Relaxed structures from a DFT study of Rh(PF3)4 adsorbed on Rh(111)

They can include metastable forms and reference structures, such as a clean host or a free molecule. Learned potentials proposed many of the starting structures, and made any amorphous part.

A slab (F12P4Rh101), relaxed in rev-vdW-DF2 with the first 50 atoms held:
117
Lattice="13.4753 0 0 -6.7377 11.67 0 0 0 25" pbc="T T F"
Rh 0 1.556 6
Rh 2.695 1.556 6
Rh 5.39 1.556 6
Rh 8.085 1.556 6
Rh 10.78 1.556 6
Rh -1.347 3.89 6
Rh 1.348 3.89 6
Rh 4.043 3.89 6
Rh 6.738 3.89 6
Rh 9.433 3.89 6
Rh -2.695 6.224 6
Rh 0 6.224 6
Rh 2.695 6.224 6
Rh 5.39 6.224 6
Rh 8.085 6.224 6
Rh -4.043 8.558 6
Rh -1.347 8.558 6
Rh 1.348 8.558 6
Rh 4.043 8.558 6
Rh 6.738 8.558 6
Rh -5.39 10.892 6
Rh -2.695 10.892 6
Rh 0 10.892 6
Rh 2.695 10.892 6
Rh 5.39 10.892 6
Rh 1.348 0.778 8.2
Rh 4.043 0.778 8.2
Rh 6.738 0.778 8.2
Rh 9.433 0.778 8.2
Rh 12.128 0.778 8.2
Rh 0 3.112 8.2
Rh 2.695 3.112 8.2
Rh 5.39 3.112 8.2
Rh 8.085 3.112 8.2
Rh 10.78 3.112 8.2
Rh -1.347 5.446 8.2
Rh 1.348 5.446 8.2
Rh 4.043 5.446 8.2
Rh 6.738 5.446 8.2
Rh 9.433 5.446 8.2
Rh -2.695 7.78 8.2
Rh 0 7.78 8.2
Rh 2.695 7.78 8.2
Rh 5.39 7.78 8.2
Rh 8.085 7.78 8.2
Rh -4.043 10.114 8.2
Rh -1.347 10.114 8.2
Rh 1.348 10.114 8.2
Rh 4.043 10.114 8.2
Rh 6.738 10.114 8.2
Rh 9.424 2.334 10.344
Rh 1.341 2.33 10.363
Rh 4.04 2.332 10.356
Rh 6.743 2.329 10.362
Rh 12.12 2.324 10.364
Rh -2.693 4.664 10.358
Rh -0.003 4.666 10.359
Rh 2.695 4.669 10.355
Rh 5.392 4.673 10.357
Rh 8.084 4.668 10.36
Rh -1.347 7.003 10.355
Rh 1.351 7.01 10.358
Rh 4.046 7.014 10.364
Rh 6.737 7.007 10.366
Rh 9.43 7.004 10.357
Rh -2.701 9.335 10.359
Rh 0.005 9.338 10.357
Rh 2.706 9.348 10.381
Rh 5.397 9.324 10.376
Rh 8.071 9.334 10.381
Rh -4.051 11.663 10.364
Rh -1.343 11.669 10.358
Rh 1.361 11.664 10.373
Rh 4.04 11.661 10.412
Rh 6.729 11.666 10.37
Rh 0.028 1.587 12.543
Rh 2.704 1.562 12.524
Rh 5.387 1.557 12.527
Rh 8.088 1.575 12.522
Rh -1.345 3.904 12.533
Rh 1.357 3.895 12.524
Rh 4.045 3.886 12.526
Rh 6.735 3.884 12.526
Rh 9.438 3.89 12.523
Rh -2.69 6.224 12.524
Rh 0.003 6.222 12.525
Rh 2.694 6.218 12.53
Rh 5.375 6.197 12.522
Rh 8.101 6.202 12.522
Rh 1.335 8.533 12.524
Rh -4.02 8.557 12.523
Rh -1.346 8.553 12.526
Rh 4.04 8.551 12.537
Rh -5.373 10.899 12.54
Rh -2.686 10.895 12.526
Rh -0.024 10.89 12.527
Rh 10.772 1.566 12.563
Rh 5.414 10.92 12.58
Rh 6.741 8.543 12.714
Rh 2.679 10.883 12.751
Rh 12.165 0.922 14.667
P 6.782 8.184 14.827
P 2.351 10.84 14.864
F 6.203 6.838 15.422
F 1.447 9.72 15.516
F 8.431 0.413 15.584
F 8.162 8.167 15.591
F -5.213 11.119 15.588
F 10.033 3.202 15.72
F -1.196 4.023 15.664
P 11.511 2.651 15.819
F 6.014 9.16 15.803
F 3.582 10.676 15.853
P 0.378 0.478 15.97
F 1.319 1.7 16.309
F 11.579 2.558 17.396
F -6.606 11.645 17.445

A slab (F12P4Rh101), relaxed in rev-vdW-DF2 with the first 50 atoms held:
117
Lattice="13.4753 0 0 -6.7377 11.67 0 0 0 25" pbc="T T F"
Rh 0 1.556 6
Rh 2.695 1.556 6
Rh 5.39 1.556 6
Rh 8.085 1.556 6
Rh 10.78 1.556 6
Rh -1.347 3.89 6
Rh 1.348 3.89 6
Rh 4.043 3.89 6
Rh 6.738 3.89 6
Rh 9.433 3.89 6
Rh -2.695 6.224 6
Rh 0 6.224 6
Rh 2.695 6.224 6
Rh 5.39 6.224 6
Rh 8.085 6.224 6
Rh -4.043 8.558 6
Rh -1.347 8.558 6
Rh 1.348 8.558 6
Rh 4.043 8.558 6
Rh 6.738 8.558 6
Rh -5.39 10.892 6
Rh -2.695 10.892 6
Rh 0 10.892 6
Rh 2.695 10.892 6
Rh 5.39 10.892 6
Rh 1.348 0.778 8.2
Rh 4.043 0.778 8.2
Rh 6.738 0.778 8.2
Rh 9.433 0.778 8.2
Rh 12.128 0.778 8.2
Rh 0 3.112 8.2
Rh 2.695 3.112 8.2
Rh 5.39 3.112 8.2
Rh 8.085 3.112 8.2
Rh 10.78 3.112 8.2
Rh -1.347 5.446 8.2
Rh 1.348 5.446 8.2
Rh 4.043 5.446 8.2
Rh 6.738 5.446 8.2
Rh 9.433 5.446 8.2
Rh -2.695 7.78 8.2
Rh 0 7.78 8.2
Rh 2.695 7.78 8.2
Rh 5.39 7.78 8.2
Rh 8.085 7.78 8.2
Rh -4.043 10.114 8.2
Rh -1.347 10.114 8.2
Rh 1.348 10.114 8.2
Rh 4.043 10.114 8.2
Rh 6.738 10.114 8.2
Rh 2.695 0.002 10.339
Rh 5.398 0.002 10.356
Rh 1.339 2.326 10.372
Rh 4.02 2.325 10.395
Rh 6.742 2.334 10.358
Rh 9.437 2.324 10.369
Rh 12.124 2.317 10.38
Rh -0.003 4.665 10.354
Rh 2.692 4.668 10.355
Rh 5.388 4.671 10.358
Rh 8.086 4.67 10.359
Rh 10.778 4.663 10.355
Rh -1.347 7.002 10.351
Rh 1.35 7.009 10.355
Rh 4.043 7.012 10.36
Rh 6.735 7.013 10.362
Rh 9.427 7.008 10.353
Rh -2.697 9.336 10.354
Rh 0.004 9.337 10.351
Rh 2.698 9.349 10.382
Rh 5.386 9.333 10.359
Rh -5.397 9.364 10.398
Rh 1.357 11.666 10.368
Rh 4.021 11.657 10.418
Rh 6.733 11.667 10.364
Rh 5.403 1.57 12.524
Rh 8.078 1.578 12.525
Rh -1.345 3.914 12.518
Rh 1.349 3.91 12.521
Rh 4.045 3.897 12.53
Rh 6.738 3.899 12.524
Rh 9.423 3.902 12.519
Rh -2.696 6.23 12.518
Rh 0 6.226 12.519
Rh 2.696 6.215 12.528
Rh 5.389 6.222 12.529
Rh 8.084 6.233 12.525
Rh -4.025 8.539 12.526
Rh -1.348 8.545 12.52
Rh 1.334 8.535 12.522
Rh 4.014 8.525 12.53
Rh -2.662 10.874 12.505
Rh -0.025 10.893 12.512
Rh -0.018 1.592 12.562
Rh 2.726 1.564 12.554
Rh 10.794 1.574 12.61
Rh 6.744 8.558 12.613
Rh -5.325 10.907 12.558
Rh 5.374 10.898 12.568
Rh 2.652 10.892 12.805
F 1.98 0.575 14.25
P 6.221 9.842 14.419
Rh 11.915 0.503 14.88
P 2.062 10.816 14.875
F -1.379 3.794 15.149
F 9.787 3.104 15.288
F 7.53 9.875 15.348
F 0.655 10.2 15.285
F 5.342 8.909 15.387
P 11.238 2.492 15.49
F 8.638 0.483 15.704
F 2.903 9.995 15.925
P 12.406 0.066 16.999
F 11.254 2.748 17.055
F 6.212 10.375 17.561
F -0.039 1.019 17.705
F 11.199 0.21 18.001

A slab (F12P4Rh101), relaxed in rev-vdW-DF2 with the first 50 atoms held:
117
Lattice="13.4753 0 0 -6.7377 11.67 0 0 0 25" pbc="T T F"
Rh 0 1.556 6
Rh 2.695 1.556 6
Rh 5.39 1.556 6
Rh 8.085 1.556 6
Rh 10.78 1.556 6
Rh -1.347 3.89 6
Rh 1.348 3.89 6
Rh 4.043 3.89 6
Rh 6.738 3.89 6
Rh 9.433 3.89 6
Rh -2.695 6.224 6
Rh 0 6.224 6
Rh 2.695 6.224 6
Rh 5.39 6.224 6
Rh 8.085 6.224 6
Rh -4.043 8.558 6
Rh -1.347 8.558 6
Rh 1.348 8.558 6
Rh 4.043 8.558 6
Rh 6.738 8.558 6
Rh -5.39 10.892 6
Rh -2.695 10.892 6
Rh 0 10.892 6
Rh 2.695 10.892 6
Rh 5.39 10.892 6
Rh 1.348 0.778 8.2
Rh 4.043 0.778 8.2
Rh 6.738 0.778 8.2
Rh 9.433 0.778 8.2
Rh 12.128 0.778 8.2
Rh 0 3.112 8.2
Rh 2.695 3.112 8.2
Rh 5.39 3.112 8.2
Rh 8.085 3.112 8.2
Rh 10.78 3.112 8.2
Rh -1.347 5.446 8.2
Rh 1.348 5.446 8.2
Rh 4.043 5.446 8.2
Rh 6.738 5.446 8.2
Rh 9.433 5.446 8.2
Rh -2.695 7.78 8.2
Rh 0 7.78 8.2
Rh 2.695 7.78 8.2
Rh 5.39 7.78 8.2
Rh 8.085 7.78 8.2
Rh -4.043 10.114 8.2
Rh -1.347 10.114 8.2
Rh 1.348 10.114 8.2
Rh 4.043 10.114 8.2
Rh 6.738 10.114 8.2
Rh 2.7 4.662 10.349
Rh 5.398 9.335 10.349
Rh 2.696 0 10.355
Rh 8.083 0.003 10.359
Rh -1.348 2.334 10.355
Rh 1.349 2.336 10.357
Rh 4.045 2.341 10.361
Rh 6.736 2.347 10.367
Rh 9.428 2.337 10.358
Rh 0.003 4.674 10.358
Rh 5.39 4.681 10.372
Rh 8.077 4.673 10.371
Rh 10.775 4.67 10.358
Rh -1.351 7.003 10.359
Rh 1.349 7.01 10.381
Rh 4.039 7.004 10.369
Rh 6.727 6.996 10.372
Rh 9.421 6.998 10.367
Rh -2.691 9.332 10.367
Rh 0.012 9.329 10.384
Rh 2.689 9.33 10.381
Rh 8.08 9.33 10.361
Rh -1.342 11.669 10.367
Rh 4.038 11.665 10.358
Rh 6.736 11.668 10.357
Rh 2.693 1.549 12.527
Rh 0.001 1.555 12.524
Rh 5.385 1.563 12.532
Rh 8.085 1.557 12.525
Rh 10.788 1.555 12.525
Rh -1.343 3.884 12.525
Rh 1.344 3.881 12.524
Rh 4.027 3.883 12.531
Rh 9.465 3.872 12.522
Rh -2.696 6.223 12.525
Rh -0.022 6.21 12.53
Rh 2.659 6.189 12.522
Rh -4.051 8.558 12.532
Rh -1.363 8.558 12.527
Rh 4.055 8.607 12.522
Rh 6.736 8.575 12.531
Rh -5.386 10.897 12.527
Rh -2.702 10.896 12.529
Rh -0.008 10.906 12.527
Rh 2.696 10.919 12.53
Rh 5.396 10.9 12.523
Rh 6.737 3.89 12.618
Rh 5.352 6.246 12.595
Rh 8.085 6.225 12.618
Rh 1.345 8.56 12.72
P 7.304 5.105 14.538
Rh 3.081 7.558 14.677
P 1.139 8.677 15.148
F -0.353 8.101 15.243
F 0.89 10.256 15.242
F 8.547 4.415 15.265
F 6.173 4.42 15.45
F 7.292 6.435 15.439
F 3.34 4.415 15.674
F 5.93 8.917 15.67
P 2.659 5.806 15.962
P 4.384 8.812 15.954
F 1.166 5.305 16.072
F 4.069 10.355 16.051
F 1.295 8.587 16.761
F 2.98 5.89 17.498
F 4.468 8.504 17.493

A slab (F12P4Rh101), relaxed in rev-vdW-DF2 with the first 50 atoms held:
117
Lattice="13.4753 0 0 -6.7377 11.67 0 0 0 25" pbc="T T F"
Rh 0 1.556 6
Rh 2.695 1.556 6
Rh 5.39 1.556 6
Rh 8.085 1.556 6
Rh 10.78 1.556 6
Rh -1.347 3.89 6
Rh 1.348 3.89 6
Rh 4.043 3.89 6
Rh 6.738 3.89 6
Rh 9.433 3.89 6
Rh -2.695 6.224 6
Rh 0 6.224 6
Rh 2.695 6.224 6
Rh 5.39 6.224 6
Rh 8.085 6.224 6
Rh -4.043 8.558 6
Rh -1.347 8.558 6
Rh 1.348 8.558 6
Rh 4.043 8.558 6
Rh 6.738 8.558 6
Rh -5.39 10.892 6
Rh -2.695 10.892 6
Rh 0 10.892 6
Rh 2.695 10.892 6
Rh 5.39 10.892 6
Rh 1.348 0.778 8.2
Rh 4.043 0.778 8.2
Rh 6.738 0.778 8.2
Rh 9.433 0.778 8.2
Rh 12.128 0.778 8.2
Rh 0 3.112 8.2
Rh 2.695 3.112 8.2
Rh 5.39 3.112 8.2
Rh 8.085 3.112 8.2
Rh 10.78 3.112 8.2
Rh -1.347 5.446 8.2
Rh 1.348 5.446 8.2
Rh 4.043 5.446 8.2
Rh 6.738 5.446 8.2
Rh 9.433 5.446 8.2
Rh -2.695 7.78 8.2
Rh 0 7.78 8.2
Rh 2.695 7.78 8.2
Rh 5.39 7.78 8.2
Rh 8.085 7.78 8.2
Rh -4.043 10.114 8.2
Rh -1.347 10.114 8.2
Rh 1.348 10.114 8.2
Rh 4.043 10.114 8.2
Rh 6.738 10.114 8.2
Rh 2.703 4.659 10.349
Rh 5.397 9.338 10.348
Rh 2.696 0 10.355
Rh 5.396 0.001 10.366
Rh 8.084 0.003 10.359
Rh -1.349 2.335 10.356
Rh 1.348 2.336 10.357
Rh 4.045 2.34 10.359
Rh 6.735 2.346 10.375
Rh 9.427 2.336 10.356
Rh 0.003 4.674 10.359
Rh 5.397 4.67 10.383
Rh 8.075 4.667 10.376
Rh 10.774 4.668 10.359
Rh -1.347 7.003 10.359
Rh 1.35 7.011 10.38
Rh 4.04 7.001 10.366
Rh 6.728 6.996 10.366
Rh 9.425 6.998 10.361
Rh -2.688 9.334 10.364
Rh 0.014 9.329 10.384
Rh 2.69 9.33 10.382
Rh 8.081 9.333 10.358
Rh 4.038 11.666 10.358
Rh 6.735 11.669 10.36
Rh 2.691 1.548 12.529
Rh 5.375 1.542 12.53
Rh -0.001 1.556 12.526
Rh 8.092 1.551 12.526
Rh 10.788 1.56 12.527
Rh -1.348 3.886 12.527
Rh 1.342 3.881 12.522
Rh 4.021 3.885 12.528
Rh 9.452 3.892 12.523
Rh -2.701 6.225 12.528
Rh -0.024 6.212 12.531
Rh 2.659 6.187 12.517
Rh 8.087 6.245 12.533
Rh -4.045 8.56 12.529
Rh -1.36 8.555 12.528
Rh 4.057 8.601 12.527
Rh 6.736 8.567 12.528
Rh -5.387 10.894 12.527
Rh -2.703 10.892 12.528
Rh -0.006 10.902 12.525
Rh 2.698 10.92 12.528
Rh 5.396 10.899 12.524
Rh 5.371 6.248 12.566
Rh 6.737 3.894 12.711
Rh 1.351 8.56 12.727
Rh 3.078 7.538 14.677
P 6.809 3.885 14.85
P 1.196 8.729 15.173
F -0.324 8.232 15.274
F 1.028 10.319 15.256
F 8.195 3.691 15.579
F 5.994 2.8 15.651
F 3.407 4.425 15.712
F 6.329 5.155 15.657
F 6.062 8.381 15.739
P 2.625 5.78 15.934
P 4.518 8.641 15.935
F 4.545 10.219 15.913
F 1.16 5.195 15.95
F 1.352 8.635 16.784
F 2.835 5.885 17.49
F 4.468 8.448 17.496

A slab (F12P4Rh101), relaxed in rev-vdW-DF2 with the first 50 atoms held:
117
Lattice="13.4753 0 0 -6.7377 11.67 0 0 0 25" pbc="T T F"
Rh 0 1.556 6
Rh 2.695 1.556 6
Rh 5.39 1.556 6
Rh 8.085 1.556 6
Rh 10.78 1.556 6
Rh -1.347 3.89 6
Rh 1.348 3.89 6
Rh 4.043 3.89 6
Rh 6.738 3.89 6
Rh 9.433 3.89 6
Rh -2.695 6.224 6
Rh 0 6.224 6
Rh 2.695 6.224 6
Rh 5.39 6.224 6
Rh 8.085 6.224 6
Rh -4.043 8.558 6
Rh -1.347 8.558 6
Rh 1.348 8.558 6
Rh 4.043 8.558 6
Rh 6.738 8.558 6
Rh -5.39 10.892 6
Rh -2.695 10.892 6
Rh 0 10.892 6
Rh 2.695 10.892 6
Rh 5.39 10.892 6
Rh 1.348 0.778 8.2
Rh 4.043 0.778 8.2
Rh 6.738 0.778 8.2
Rh 9.433 0.778 8.2
Rh 12.128 0.778 8.2
Rh 0 3.112 8.2
Rh 2.695 3.112 8.2
Rh 5.39 3.112 8.2
Rh 8.085 3.112 8.2
Rh 10.78 3.112 8.2
Rh -1.347 5.446 8.2
Rh 1.348 5.446 8.2
Rh 4.043 5.446 8.2
Rh 6.738 5.446 8.2
Rh 9.433 5.446 8.2
Rh -2.695 7.78 8.2
Rh 0 7.78 8.2
Rh 2.695 7.78 8.2
Rh 5.39 7.78 8.2
Rh 8.085 7.78 8.2
Rh -4.043 10.114 8.2
Rh -1.347 10.114 8.2
Rh 1.348 10.114 8.2
Rh 4.043 10.114 8.2
Rh 6.738 10.114 8.2
Rh -1.348 2.334 10.335
Rh 1.352 2.333 10.346
Rh 9.424 2.328 10.347
Rh -2.698 4.673 10.345
Rh -0.001 4.678 10.349
Rh 8.084 4.669 10.35
Rh -6.728 11.666 10.349
Rh 4.039 11.666 10.346
Rh 4.043 2.317 10.371
Rh 6.727 2.322 10.352
Rh 2.696 4.668 10.351
Rh 5.389 4.665 10.352
Rh -4.029 7.011 10.369
Rh -1.345 7.019 10.373
Rh 1.344 7.016 10.353
Rh 4.042 7.004 10.352
Rh 6.74 7.003 10.353
Rh -5.375 9.333 10.354
Rh -0.024 9.342 10.434
Rh 2.681 9.342 10.37
Rh 5.389 9.335 10.351
Rh -2.679 9.351 10.432
Rh -1.341 11.649 10.432
Rh -4.029 11.658 10.373
Rh 1.331 11.663 10.374
Rh -0.018 1.563 12.501
Rh 2.674 1.606 12.495
Rh 5.412 1.596 12.544
Rh 8.09 1.592 12.513
Rh 10.796 1.569 12.501
Rh -1.344 3.87 12.502
Rh 1.34 3.899 12.511
Rh 4.051 3.91 12.522
Rh 6.74 3.9 12.522
Rh 9.427 3.878 12.512
Rh -2.727 6.175 12.497
Rh 0.028 6.204 12.511
Rh 2.706 6.218 12.521
Rh 5.391 6.224 12.521
Rh 8.067 6.216 12.522
Rh 1.371 8.522 12.538
Rh 4.058 8.542 12.521
Rh -4.086 8.553 12.544
Rh 6.73 8.551 12.522
Rh -5.423 10.873 12.51
Rh 2.75 10.89 12.496
Rh 5.403 10.893 12.511
Rh -1.379 8.464 12.788
Rh 0.093 10.91 12.788
Rh -2.755 10.962 12.784
F 2.37 1.152 14.741
F -2.195 6.149 14.746
F 2.503 11.37 14.747
P 3.609 0.009 14.907
P -1.824 7.792 14.91
P 0.895 10.867 14.912
Rh -1.351 10.114 15.008
F 4.449 1.129 15.674
F -3.216 7.963 15.674
F 1.444 9.578 15.676
F -4.009 10.99 16.044
F 7.475 0.301 16.052
F -0.79 7.375 16.05
P -1.355 10.112 17.225
F -2.429 9.259 17.995
F -0.081 9.609 17.998
F -1.558 11.468 17.997
